Relaxed surfaces of Au (P-3m1)

Miller indices refer to the conventional cell with roughly a = 5.7 Å, c = 13.9 Å. A slab's termination, or an adsorbate's site, needn't be the most stable one. Unless it was free, the lattice is the bulk crystal's, which may come from another functional.

A (10-11) slab (Au63), relaxed in r2SCAN+rVV10 with the first 31 atoms held:
63
Lattice="5.7025 0 0 2.8513 14.7351 0 0 0 28.1149" pbc="T T F"
Au 2.851 14.419 11.699
Au 1.421 2.339 11.773
Au 4.281 2.339 11.773
Au 2.851 4.885 11.802
Au 5.703 4.885 11.802
Au 4.281 7.43 11.831
Au 7.124 7.43 11.831
Au 2.851 10.012 11.841
Au 5.703 14.493 11.763
Au 5.703 10.086 11.905
Au 4.307 13.683 14.04
Au 7.098 13.683 14.04
Au 2.851 1.495 14.091
Au 5.703 1.514 14.092
Au 1.426 4.057 14.129
Au 4.277 4.057 14.129
Au 2.851 11.425 14.129
Au 2.851 6.6 14.165
Au 5.703 6.619 14.166
Au 4.307 9.166 14.217
Au 7.098 9.166 14.217
Au 1.43 0.684 16.426
Au 4.273 0.684 16.426
Au 2.851 12.838 16.416
Au 5.703 12.764 16.352
Au 2.851 3.23 16.455
Au 5.703 3.23 16.455
Au 1.43 5.775 16.484
Au 4.273 5.775 16.484
Au 5.703 8.357 16.494
Au 2.851 8.431 16.558
Au 2.853 6.483 6.979
Au 5.703 6.497 6.961
Au 4.279 8.863 6.953
Au 7.126 8.862 6.954
Au 1.441 4.092 7.056
Au 4.263 4.091 7.057
Au 5.705 1.741 7.256
Au 2.852 11.216 7.298
Au 5.703 11.229 7.301
Au 5.703 13.158 9.309
Au 1.406 0.691 9.406
Au 4.297 0.691 9.404
Au 2.851 3.193 9.377
Au 5.702 3.281 9.495
Au 1.435 5.795 9.455
Au 4.267 5.795 9.456
Au 2.851 8.332 9.476
Au 5.703 8.294 9.477
Au 4.256 10.896 9.681
Au 7.149 10.896 9.68
Au 5.704 9.878 18.81
Au 4.286 12.259 18.773
Au 7.12 12.26 18.773
Au 2.852 14.712 18.831
Au 5.703 14.72 18.843
Au 1.425 2.447 18.889
Au 4.279 2.447 18.889
Au 2.852 4.925 18.9
Au 5.704 4.925 18.894
Au 4.278 7.413 18.862
Au 7.129 7.414 18.862
Au 2.852 9.893 18.875

A (10-13) slab (Au84), relaxed in r2SCAN+rVV10 with the first 32 atoms held:
84
Lattice="5.7025 0 0 2.8513 20.3035 0 0 0 27.2466" pbc="T T F"
Au 1.456 7.445 11.219
Au 4.246 7.445 11.219
Au 5.703 13.267 11.388
Au 2.851 13.304 11.479
Au 1.421 3.392 11.679
Au 4.281 3.392 11.679
Au 5.703 9.493 12.175
Au 4.277 19.644 12.175
Au 7.128 19.644 12.175
Au 4.281 15.594 12.671
Au 7.124 15.594 12.671
Au 2.851 5.681 12.871
Au 5.703 5.718 12.962
Au 4.246 11.541 13.131
Au 7.159 11.541 13.131
Au 2.851 1.584 13.373
Au 5.703 1.601 13.383
Au 2.851 17.843 13.864
Au 5.703 17.843 13.864
Au 2.851 13.781 14.344
Au 5.703 13.797 14.354
Au 1.395 3.841 14.596
Au 4.307 3.841 14.596
Au 2.851 9.663 14.765
Au 5.703 9.7 14.856
Au 4.281 20.092 15.056
Au 7.124 20.092 15.056
Au 2.851 5.889 15.552
Au 4.277 16.041 15.552
Au 7.128 16.041 15.552
Au 4.273 11.99 16.048
Au 7.132 11.99 16.048
Au 2.851 4.794 7.14
Au 5.703 4.797 7.131
Au 2.851 0.814 7.644
Au 5.703 0.824 7.646
Au 1.425 6.982 8.058
Au 4.277 6.982 8.058
Au 2.851 16.961 8.213
Au 5.703 16.988 8.191
Au 1.425 2.988 8.728
Au 4.278 2.988 8.728
Au 2.851 13.003 8.727
Au 2.851 9.039 9.198
Au 5.703 9.008 9.229
Au 4.275 19.224 9.151
Au 7.13 19.224 9.151
Au 4.302 15.112 9.735
Au 7.103 15.112 9.735
Au 2.851 5.237 10.018
Au 5.703 5.209 10.024
Au 4.28 11.148 10.197
Au 7.125 11.148 10.197
Au 2.851 1.153 10.495
Au 5.703 1.15 10.503
Au 2.851 17.446 11.004
Au 5.703 17.42 10.989
Au 5.703 1.975 16.242
Au 2.851 1.997 16.35
Au 1.404 7.988 16.488
Au 4.298 7.988 16.488
Au 2.851 18.228 16.729
Au 5.703 18.255 16.743
Au 2.851 14.211 17.213
Au 5.703 14.21 17.218
Au 1.431 4.17 17.487
Au 4.271 4.17 17.487
Au 2.851 10.246 17.819
Au 5.703 10.222 17.782
Au 1.449 0.211 18.051
Au 4.253 0.211 18.051
Au 2.851 6.329 18.447
Au 5.703 6.308 18.442
Au 4.275 16.4 18.58
Au 7.13 16.4 18.58
Au 5.703 2.349 18.988
Au 4.286 12.267 19.083
Au 7.119 12.267 19.083
Au 1.423 8.479 19.449
Au 4.28 8.479 19.449
Au 2.851 18.639 19.536
Au 5.703 18.611 19.556
Au 2.851 14.443 20.035
Au 5.703 14.455 20.038

A (0001) slab (Au42), relaxed in r2SCAN+rVV10:
42
Lattice="5.7025 0 0 0 9.877 0 0 0 28.1028" pbc="T T F"
Au 0 9.838 7.119
Au 1.436 5.728 9.143
Au 4.266 5.728 9.143
Au 1.458 0.848 9.207
Au 4.245 0.848 9.207
Au 0 3.299 9.157
Au 2.851 3.316 9.163
Au 0 8.134 9.197
Au 2.851 8.203 9.187
Au 2.851 1.622 11.619
Au 1.423 4.099 11.631
Au 4.28 4.099 11.631
Au 0 6.582 11.607
Au 2.851 6.573 11.628
Au 1.425 9.044 11.65
Au 4.278 9.044 11.65
Au 0 1.633 11.653
Au 0 4.944 14.025
Au 2.851 4.941 14.026
Au 1.426 2.469 14.051
Au 4.277 2.469 14.051
Au 1.426 7.408 14.051
Au 4.277 7.408 14.051
Au 0 9.875 14.077
Au 2.851 9.871 14.077
Au 2.851 3.306 16.45
Au 1.428 0.839 16.472
Au 4.274 0.839 16.472
Au 0 3.317 16.484
Au 1.426 5.772 16.453
Au 4.276 5.772 16.453
Au 0 8.242 16.474
Au 2.851 8.234 16.495
Au 0 1.622 18.939
Au 2.851 1.64 18.945
Au 1.394 4.09 18.896
Au 4.309 4.09 18.896
Au 0 6.613 18.916
Au 2.851 6.681 18.906
Au 1.415 9.087 18.959
Au 4.288 9.087 18.959
Au 2.851 4.977 20.983

A (01-13) slab (Au84), relaxed in r2SCAN+rVV10 with the first 29 atoms held:
84
Lattice="5.7025 0 0 -2.8513 20.3035 0 0 0 27.3171" pbc="T T F"
Au 2.851 17.642 11.501
Au 0 17.73 11.459
Au 1.421 7.306 11.753
Au 4.281 7.306 11.753
Au 0 14.805 12.18
Au 2.851 14.814 12.163
Au 1.395 4.425 12.391
Au 4.307 4.425 12.391
Au 0 11.954 12.808
Au 2.851 11.954 12.808
Au -1.395 19.483 13.226
Au 1.395 19.483 13.226
Au 0 9.102 13.437
Au 2.851 9.093 13.454
Au -1.421 16.601 13.864
Au 1.421 16.601 13.864
Au 2.851 6.265 14.116
Au 0 6.177 14.158
Au 2.851 3.604 14.497
Au -1.426 13.755 14.497
Au 1.426 13.755 14.497
Au 0 1.03 14.835
Au 2.851 0.942 14.878
Au -1.43 10.909 15.13
Au 1.43 10.909 15.13
Au 0 18.418 15.54
Au 2.851 18.409 15.557
Au 1.456 8.028 15.768
Au 4.246 8.028 15.768
Au 1.418 9.291 7.262
Au 4.272 9.294 7.274
Au -1.597 16.702 7.634
Au 1.419 6.477 7.728
Au 4.277 6.472 7.729
Au -0.006 14.23 8.233
Au 1.428 3.726 8.287
Au 4.261 3.716 8.294
Au 2.803 14.237 8.271
Au -0.003 11.384 8.517
Au 2.836 11.387 8.519
Au 2.8 18.88 8.737
Au -0.087 18.851 8.797
Au 1.417 0.978 8.92
Au 4.185 0.962 8.965
Au 1.384 16.532 9.073
Au -0.001 8.332 9.478
Au 2.845 8.326 9.48
Au 2.849 5.484 10.046
Au -0.002 5.482 10.06
Au -1.364 15.813 10.078
Au -1.433 12.927 10.433
Au 1.412 13.008 10.425
Au 2.828 2.648 10.749
Au -0.017 2.724 10.674
Au -0.012 0.084 11.149
Au 1.426 10.193 11.077
Au 4.273 10.174 11.083
Au -0.002 15.562 16.218
Au 2.852 15.571 16.207
Au 1.402 2.718 16.615
Au 4.307 2.723 16.611
Au 0.003 12.786 16.816
Au 2.848 12.811 16.815
Au -1.431 20.182 17.25
Au 1.429 20.182 17.25
Au -0.001 9.776 17.517
Au 2.849 9.765 17.483
Au 0.003 7.034 17.802
Au -1.423 17.392 17.858
Au 1.419 17.387 17.855
Au 0.004 4.319 18.392
Au 2.855 4.264 18.406
Au -1.426 14.474 18.723
Au 1.424 14.47 18.728
Au 0 1.622 18.978
Au 2.852 1.576 19.033
Au -1.433 11.676 18.975
Au 1.43 11.669 18.988
Au -0.002 19.213 19.643
Au 2.847 19.24 19.636
Au 1.502 6.148 19.843
Au 4.209 6.15 19.845
Au -0.002 16.47 20.12
Au 2.85 16.48 20.109

A (20-21) slab (Au105), relaxed in r2SCAN+rVV10 with the first 42 atoms held:
105
Lattice="5.7025 0 0 2.8513 28.2015 0 0 0 25.9672" pbc="T T F"
Au 1.426 6.402 10.757
Au 4.277 6.402 10.757
Au 2.851 20.502 10.757
Au 5.703 20.502 10.757
Au 2.851 3.888 11.14
Au 5.703 3.869 11.142
Au 4.273 17.987 11.148
Au 7.132 17.987 11.148
Au 1.395 1.348 11.512
Au 4.307 1.348 11.512
Au 2.851 15.356 11.513
Au 5.703 15.439 11.564
Au 5.703 27.337 11.972
Au 2.851 11.032 12.381
Au 5.703 11.116 12.431
Au 4.246 25.124 12.433
Au 7.159 25.124 12.433
Au 1.421 8.485 12.797
Au 4.281 8.485 12.797
Au 2.851 22.603 12.802
Au 5.703 22.584 12.804
Au 2.851 5.969 13.188
Au 5.703 5.969 13.188
Au 4.277 20.07 13.188
Au 7.128 20.07 13.188
Au 1.421 3.454 13.579
Au 4.281 3.454 13.579
Au 5.703 17.537 13.573
Au 2.851 17.556 13.572
Au 5.703 0.823 13.944
Au 4.307 15.016 13.943
Au 7.098 15.016 13.943
Au 2.851 0.906 13.995
Au 2.851 12.804 14.403
Au 2.851 24.701 14.812
Au 1.395 10.591 14.864
Au 4.307 10.591 14.864
Au 5.703 24.785 14.862
Au 2.851 8.051 15.235
Au 5.703 8.07 15.233
Au 4.281 22.153 15.228
Au 7.124 22.153 15.228
Au 4.287 25.435 7.621
Au 7.113 25.435 7.619
Au 2.851 11.36 7.714
Au 5.701 11.414 7.734
Au 2.849 23.037 7.744
Au 1.41 9 7.783
Au 4.291 9 7.784
Au 5.7 23.063 7.756
Au 2.851 6.675 8.215
Au 5.703 6.651 8.189
Au 4.278 20.711 8.167
Au 7.125 20.711 8.167
Au 2.846 27.626 8.425
Au 1.436 4.308 8.601
Au 4.268 4.308 8.601
Au 2.85 18.362 8.605
Au 5.702 18.371 8.594
Au 2.853 1.885 9.117
Au 5.705 1.954 9.067
Au 4.25 16.002 9.11
Au 7.154 16.002 9.11
Au 5.703 13.728 9.35
Au 5.701 25.487 10.002
Au 1.446 11.545 10.11
Au 4.255 11.548 10.111
Au 2.85 25.464 10.074
Au 2.851 8.944 10.337
Au 4.276 22.946 10.317
Au 7.128 22.946 10.317
Au 5.702 8.903 10.351
Au 1.426 5.565 15.664
Au 4.277 5.565 15.664
Au 2.852 19.683 15.674
Au 5.703 19.676 15.665
Au 2.851 3.052 16.036
Au 5.703 3.089 16.03
Au 4.28 17.222 16.048
Au 7.127 17.222 16.048
Au 1.449 0.488 16.282
Au 4.254 0.487 16.282
Au 5.703 14.605 16.305
Au 2.852 14.658 16.365
Au 2.852 26.502 16.981
Au 2.852 10.063 17.228
Au 5.703 10.079 17.262
Au 4.305 24.241 17.256
Au 7.101 24.241 17.256
Au 1.425 7.721 17.824
Au 4.278 7.721 17.825
Au 2.852 21.919 17.819
Au 5.703 21.922 17.803
Au 2.852 5.367 18.215
Au 5.703 5.379 18.233
Au 4.28 19.608 18.261
Au 7.127 19.608 18.262
Au 5.702 0.617 18.647
Au 1.414 3.034 18.601
Au 4.289 3.034 18.602
Au 2.852 17.282 18.598
Au 5.704 17.291 18.623
Au 2.851 0.672 18.681
Au 4.29 14.915 18.682
Au 7.117 14.915 18.682

A (10-10) slab (Au63), relaxed in r2SCAN+rVV10 with the first 21 atoms held:
63
Lattice="5.7025 0 0 0 13.8828 0 0 0 28.2476" pbc="T T F"
Au 1.426 6.941 12.049
Au 4.277 6.941 12.049
Au 0 11.785 12.836
Au 0 4.533 12.867
Au 2.851 4.515 12.872
Au 2.851 11.876 12.872
Au 1.456 2.098 13.677
Au 4.246 2.098 13.677
Au 1.43 9.35 13.692
Au 4.273 9.35 13.692
Au 0 0 14.518
Au 0 6.941 14.518
Au 2.851 6.941 14.518
Au 1.43 4.533 15.343
Au 4.273 4.533 15.343
Au 1.456 11.785 15.358
Au 4.246 11.785 15.358
Au 2.851 2.007 16.164
Au 0 2.098 16.199
Au 0 9.35 16.169
Au 2.851 9.368 16.164
Au 1.424 6.639 7.157
Au 4.279 6.639 7.157
Au 0 4.34 7.794
Au 2.851 4.33 7.765
Au 0 11.503 8.106
Au 2.851 11.486 8.068
Au 1.427 9.146 8.445
Au 4.275 9.146 8.445
Au 1.394 2.184 8.814
Au 4.308 2.184 8.814
Au 2.851 13.873 9.397
Au 0 6.971 9.595
Au 2.851 6.955 9.586
Au 1.425 4.553 10.393
Au 4.277 4.553 10.393
Au 1.409 11.833 10.484
Au 4.293 11.833 10.484
Au 0 9.393 11.154
Au 2.851 9.362 11.165
Au 0 1.961 11.27
Au 2.851 1.976 11.283
Au 1.424 6.886 17.028
Au 4.278 6.886 17.028
Au 0 11.923 17.763
Au 2.851 11.895 17.753
Au 0 4.486 17.873
Au 2.851 4.524 17.865
Au 1.41 1.981 18.538
Au 4.292 1.981 18.538
Au 1.425 9.234 18.592
Au 4.278 9.234 18.592
Au 0 6.929 19.654
Au 2.851 6.932 19.673
Au 2.851 13.843 19.674
Au 1.394 11.634 20.212
Au 4.308 11.634 20.212
Au 1.426 4.69 20.447
Au 4.277 4.69 20.447
Au 0 2.352 20.909
Au 2.851 2.373 20.947
Au 0 9.361 21.048
Au 2.851 9.348 21.054

A (10-11) slab (Au63), relaxed in r2SCAN+rVV10 with the first 21 atoms held:
63
Lattice="5.7025 0 0 2.8513 14.7351 0 0 0 26.0441" pbc="T T F"
Au 2.851 1.495 11.814
Au 5.703 1.514 11.816
Au 4.307 13.683 11.763
Au 7.098 13.683 11.763
Au 1.426 4.057 11.852
Au 4.277 4.057 11.852
Au 2.851 6.6 11.888
Au 5.703 6.619 11.89
Au 4.307 9.166 11.941
Au 7.098 9.166 11.941
Au 2.851 11.425 11.852
Au 1.43 0.684 14.149
Au 4.273 0.684 14.149
Au 2.851 12.838 14.139
Au 5.703 12.764 14.075
Au 2.851 3.23 14.178
Au 5.703 3.23 14.178
Au 1.43 5.775 14.208
Au 4.273 5.775 14.208
Au 5.703 8.357 14.217
Au 2.851 8.431 14.281
Au 1.425 5.663 7.035
Au 4.274 5.664 7.035
Au 2.85 3.207 7.061
Au 5.701 3.166 7.068
Au 2.849 8.148 7.131
Au 5.701 8.102 7.099
Au 1.425 0.681 7.23
Au 4.275 0.682 7.23
Au 4.278 10.6 7.283
Au 7.123 10.601 7.283
Au 5.701 12.932 7.315
Au 1.421 2.396 9.505
Au 4.28 2.395 9.505
Au 2.851 4.914 9.484
Au 5.701 4.91 9.489
Au 4.282 7.41 9.529
Au 7.122 7.409 9.528
Au 2.85 14.404 9.455
Au 5.702 14.481 9.514
Au 2.849 9.965 9.577
Au 5.701 10.016 9.663
Au 4.253 11.967 16.307
Au 7.153 11.964 16.306
Au 2.852 4.835 16.51
Au 5.703 4.799 16.502
Au 2.851 14.526 16.507
Au 5.703 14.556 16.503
Au 1.428 2.311 16.56
Au 4.276 2.31 16.56
Au 1.463 7.464 16.557
Au 4.24 7.462 16.556
Au 5.7 9.718 16.717
Au 2.852 11.698 18.703
Au 5.703 11.684 18.688
Au 2.851 6.468 18.8
Au 5.703 6.466 18.753
Au 5.703 1.681 19.04
Au 1.427 4.068 19.036
Au 4.277 4.068 19.036
Au 7.123 14.049 19.047
Au 4.283 14.05 19.047
Au 2.852 1.685 19.059

A (20-21) slab (Au105), relaxed in r2SCAN+rVV10 with the first 38 atoms held:
105
Lattice="5.7025 0 0 2.8513 28.2015 0 0 0 26.4275" pbc="T T F"
Au 1.456 0.483 11.104
Au 4.246 0.483 11.104
Au 5.703 14.491 11.105
Au 2.851 14.575 11.155
Au 2.851 26.472 11.564
Au 5.703 10.168 11.972
Au 2.851 10.251 12.023
Au 4.307 24.259 12.024
Au 7.098 24.259 12.024
Au 1.43 7.62 12.388
Au 4.273 7.62 12.388
Au 2.851 21.719 12.396
Au 5.703 21.738 12.394
Au 2.851 5.105 12.779
Au 5.703 5.105 12.779
Au 4.277 19.205 12.779
Au 7.128 19.205 12.779
Au 1.43 2.589 13.171
Au 4.273 2.589 13.171
Au 2.851 16.672 13.165
Au 5.703 16.691 13.163
Au 1.456 14.151 13.535
Au 4.246 14.151 13.535
Au 5.703 28.159 13.536
Au 5.703 0.041 13.587
Au 5.703 11.939 13.995
Au 5.703 23.836 14.403
Au 1.456 9.726 14.455
Au 4.246 9.726 14.455
Au 2.851 23.92 14.454
Au 2.851 7.205 14.825
Au 5.703 7.186 14.827
Au 4.273 21.288 14.819
Au 7.132 21.288 14.819
Au 1.426 4.672 15.21
Au 4.277 4.672 15.21
Au 2.851 18.773 15.21
Au 5.703 18.773 15.21
Au 1.438 8.22 7.347
Au 4.264 8.22 7.347
Au 2.851 10.623 7.34
Au 5.702 10.583 7.322
Au 2.85 22.412 7.597
Au 5.701 22.374 7.579
Au 2.85 5.876 7.729
Au 4.274 19.956 7.703
Au 7.128 19.956 7.703
Au 5.702 5.89 7.752
Au 2.85 17.597 8.135
Au 1.424 3.529 8.156
Au 4.276 3.529 8.155
Au 5.701 17.592 8.151
Au 4.303 15.237 8.71
Au 7.101 15.237 8.71
Au 2.851 1.187 8.767
Au 5.702 1.204 8.801
Au 2.85 12.954 8.89
Au 2.851 24.538 9.539
Au 5.702 24.497 9.544
Au 1.403 10.795 9.721
Au 4.299 10.796 9.722
Au 2.851 8.15 9.934
Au 5.702 8.177 9.912
Au 4.272 22.069 9.981
Au 7.131 22.068 9.981
Au 1.428 5.657 10.287
Au 4.274 5.657 10.287
Au 2.851 19.616 10.295
Au 5.702 19.628 10.302
Au 4.283 17.176 10.742
Au 7.122 17.176 10.742
Au 2.851 3.142 10.76
Au 5.702 3.185 10.762
Au 5.703 2.135 15.625
Au 2.852 2.175 15.614
Au 4.262 16.263 15.628
Au 7.144 16.262 15.628
Au 2.852 13.365 15.871
Au 4.255 27.734 15.857
Au 7.152 27.73 15.856
Au 5.703 13.757 15.967
Au 5.701 25.556 16.62
Au 2.851 9.236 16.766
Au 5.703 9.298 16.762
Au 4.253 23.275 16.855
Au 7.153 23.276 16.854
Au 2.852 20.916 17.363
Au 5.703 20.906 17.378
Au 1.417 6.847 17.477
Au 4.286 6.847 17.477
Au 5.703 4.464 17.746
Au 2.852 4.484 17.771
Au 4.28 18.555 17.758
Au 7.126 18.555 17.757
Au 5.703 16.192 18.14
Au 1.441 2.132 18.165
Au 4.264 2.133 18.165
Au 2.85 11.559 18.172
Au 2.852 16.225 18.167
Au 5.704 27.913 18.22
Au 1.419 13.838 18.323
Au 4.284 13.837 18.324
Au 2.852 27.973 18.25
Au 1.399 9.338 19.113
Au 4.304 9.339 19.113

A (01-11) slab (Au63), relaxed in r2SCAN+rVV10 with the first 21 atoms held:
63
Lattice="5.7025 0 0 -2.8513 14.7351 0 0 0 27.441" pbc="T T F"
Au 0 8.195 11.763
Au 2.851 8.195 11.763
Au 0 11.033 12.501
Au 2.851 11.017 12.511
Au 1.395 3.35 12.594
Au 4.307 3.35 12.594
Au 0 13.85 13.208
Au 2.851 13.948 13.211
Au 1.421 6.203 13.348
Au 4.281 6.203 13.348
Au 2.851 1.655 14.089
Au -1.426 9.023 14.089
Au 1.426 9.023 14.089
Au -1.43 11.842 14.831
Au 1.43 11.842 14.831
Au 0 4.097 14.968
Au 2.851 4.195 14.97
Au -1.456 14.695 15.585
Au 1.456 14.695 15.585
Au 0 7.028 15.667
Au 2.851 7.012 15.678
Au 0 6.652 7.118
Au 2.851 6.665 7.104
Au 0 9.368 7.801
Au 2.851 9.36 7.805
Au 1.472 1.873 8.024
Au 4.23 1.873 8.024
Au 1.431 4.587 8.45
Au 4.271 4.587 8.45
Au 2.851 12.025 8.613
Au 0 12.075 8.688
Au 2.851 14.676 9.214
Au -1.419 7.329 9.444
Au 1.419 7.329 9.444
Au -1.426 10.135 10.187
Au 1.426 10.135 10.187
Au 0 2.524 10.328
Au 2.851 2.634 10.318
Au -1.41 13.119 10.925
Au 1.41 13.119 10.925
Au 0 5.307 10.975
Au 2.851 5.381 10.982
Au 0 9.937 16.443
Au 2.851 9.951 16.448
Au 1.44 4.94 17.24
Au 4.262 4.94 17.24
Au 0 12.673 17.209
Au 2.851 12.738 17.208
Au 0 0.991 17.739
Au 2.851 0.954 17.724
Au -1.427 8.007 17.924
Au 1.427 8.007 17.924
Au 0 3.459 19.018
Au -1.436 10.876 18.982
Au 1.436 10.876 18.982
Au 2.851 6.022 19.427
Au 0 6.107 19.515
Au -1.416 13.565 19.517
Au 1.416 13.565 19.517
Au 1.48 1.481 20.098
Au 4.223 1.481 20.098
Au 0 8.801 20.243
Au 2.851 8.771 20.237

A (0001) slab (Au21), relaxed in r2SCAN+rVV10 with the first 8 atoms held:
21
Lattice="5.7025 0 0 -2.8513 4.9385 0 0 0 26.0962" pbc="T T F"
Au 2.851 1.646 11.625
Au 0 1.651 11.643
Au -1.421 4.113 11.643
Au 1.421 4.113 11.643
Au 0 0 14.051
Au 2.851 0 14.051
Au -1.426 2.469 14.051
Au 1.426 2.469 14.051
Au 0 0 7.089
Au 1.454 0.839 9.2
Au 4.249 0.839 9.2
Au 0 3.292 9.167
Au 2.851 3.26 9.2
Au 1.426 0.823 16.469
Au 4.277 0.823 16.469
Au 0 3.292 16.461
Au 2.851 3.292 16.469
Au 0 1.646 18.93
Au 2.851 1.646 18.934
Au -1.425 4.115 18.93
Au 1.425 4.115 18.93

A (02-21) slab (Au105), relaxed in r2SCAN+rVV10 with the first 42 atoms held:
105
Lattice="5.7025 0 0 -2.8513 28.2015 0 0 0 27.6833" pbc="T T F"
Au 2.851 0.865 11.992
Au 1.421 5.473 12.011
Au 4.281 5.473 12.011
Au 0 10.376 11.972
Au 2.851 10.359 11.98
Au 0 19.572 12.004
Au 2.851 19.555 12.012
Au -1.43 24.458 11.973
Au 1.43 24.458 11.973
Au 0 13.038 13.135
Au 1.426 8.131 13.208
Au 4.277 8.131 13.208
Au 2.851 13.134 13.154
Au -1.456 17.316 13.228
Au 1.456 17.316 13.228
Au 0 22.232 13.208
Au 2.851 22.232 13.208
Au -1.456 27.148 13.187
Au 1.456 27.148 13.187
Au 0 3.129 13.261
Au 2.851 3.225 13.28
Au 0 5.904 14.435
Au 2.851 5.886 14.443
Au 1.43 10.79 14.404
Au 4.273 10.79 14.404
Au 0 15.398 14.423
Au -1.43 20.006 14.442
Au 1.43 20.006 14.442
Au 0 24.892 14.411
Au 2.851 24.909 14.403
Au 0 8.564 15.639
Au 2.851 8.564 15.639
Au 1.456 13.48 15.618
Au 4.246 13.48 15.618
Au -1.426 22.665 15.639
Au 1.426 22.665 15.639
Au 2.851 27.571 15.566
Au 0 27.667 15.585
Au 1.456 3.648 15.659
Au 4.246 3.648 15.659
Au 2.851 17.662 15.692
Au 0 17.758 15.711
Au 2.856 9.25 7.244
Au -0.002 9.256 7.246
Au 0.015 12.007 8.232
Au 2.859 12.017 8.23
Au 1.419 7.029 8.267
Au 4.282 7.023 8.262
Au 1.427 14.366 8.774
Au -0.001 4.924 9.468
Au 2.847 4.936 9.454
Au 1.432 9.827 9.58
Au 4.277 9.886 9.571
Au 0 23.898 9.645
Au 2.85 23.881 9.634
Au 0.001 16.542 9.696
Au 2.879 16.535 9.688
Au -1.417 18.904 9.699
Au 1.436 18.918 9.688
Au 1.427 21.614 10.546
Au 4.282 12.586 10.618
Au -1.43 21.617 10.554
Au 1.444 12.473 10.72
Au -0.001 26.598 10.722
Au 1.402 2.889 10.8
Au 4.291 2.896 10.799
Au 2.858 7.638 10.758
Au -0.006 7.655 10.763
Au 2.851 26.605 10.763
Au -1.422 15.106 11.653
Au 1.443 15.106 11.656
Au 1.424 6.404 16.887
Au 4.277 6.404 16.886
Au 0.002 11.211 16.872
Au 2.854 11.298 16.898
Au -0.001 20.407 16.91
Au 2.852 20.443 16.883
Au -1.418 25.32 16.932
Au 1.416 25.321 16.93
Au 0.003 1.774 17.01
Au -0.005 13.831 17.967
Au 2.847 13.976 17.973
Au -1.41 18.027 18.029
Au 1.409 18.038 18.027
Au -1.386 27.892 17.965
Au 1.387 27.896 17.965
Au -0.003 4.268 18.123
Au 2.849 4.255 18.07
Au 1.437 9.038 18.067
Au 4.272 9.037 18.066
Au 0 23.23 18.133
Au 2.851 23.25 18.146
Au -1.433 21.203 19.348
Au 1.433 21.201 19.344
Au 0.001 6.758 19.365
Au 2.852 6.765 19.375
Au 1.425 11.577 19.481
Au 4.29 11.578 19.489
Au 2.841 16.312 19.584
Au -0.001 19.001 20.222
Au 2.853 18.993 20.236
Au -1.39 14.177 20.353
Au 1.372 14.177 20.351
Au 0.006 9.302 20.482
Au 2.857 9.327 20.475

A (10-10) slab (Au63), relaxed in r2SCAN+rVV10:
63
Lattice="5.7025 0 0 0 13.8828 0 0 0 29.0355" pbc="T T F"
Au 4.298 6.719 7.157
Au 0.027 4.524 7.881
Au 2.828 4.534 7.867
Au 2.843 11.526 8.198
Au 5.701 11.564 8.25
Au 4.274 9.187 8.408
Au 1.42 9.2 8.547
Au 1.416 2.306 8.759
Au 4.324 2.274 8.772
Au 2.838 0.086 9.365
Au 0.017 7.001 9.513
Au 2.816 6.987 9.486
Au 1.42 4.629 10.42
Au 4.277 4.629 10.431
Au 1.404 12.006 10.609
Au 4.278 11.983 10.603
Au 2.862 9.424 11.117
Au 5.697 9.458 11.111
Au 0.013 2.016 11.217
Au 2.861 2.065 11.238
Au 1.424 7.01 11.994
Au 4.27 7.001 12.017
Au 2.849 4.535 12.884
Au 0.003 4.575 12.887
Au 5.699 11.724 12.936
Au 2.845 11.909 12.99
Au 1.453 2.107 13.621
Au 4.258 2.114 13.626
Au 1.438 9.337 13.641
Au 4.262 9.336 13.647
Au 0.001 0 14.518
Au 0.003 6.941 14.518
Au 2.84 6.941 14.518
Au 1.438 4.545 15.394
Au 4.262 4.547 15.389
Au 1.453 11.776 15.415
Au 4.258 11.769 15.409
Au 2.845 1.974 16.045
Au 5.699 2.159 16.1
Au 0.003 9.308 16.148
Au 2.849 9.348 16.152
Au 1.424 6.873 17.041
Au 4.27 6.882 17.019
Au 2.861 11.818 17.797
Au 0.013 11.866 17.818
Au 5.697 4.425 17.925
Au 2.862 4.459 17.918
Au 1.404 1.877 18.427
Au 4.278 1.9 18.433
Au 1.42 9.253 18.615
Au 4.277 9.254 18.605
Au 0.017 6.882 19.523
Au 2.816 6.896 19.549
Au 2.838 13.797 19.67
Au 1.416 11.577 20.277
Au 4.324 11.609 20.263
Au 1.42 4.682 20.489
Au 4.274 4.696 20.627
Au 5.701 2.319 20.786
Au 2.843 2.357 20.838
Au 2.828 9.349 21.169
Au 0.027 9.359 21.155
Au 4.298 7.164 21.878
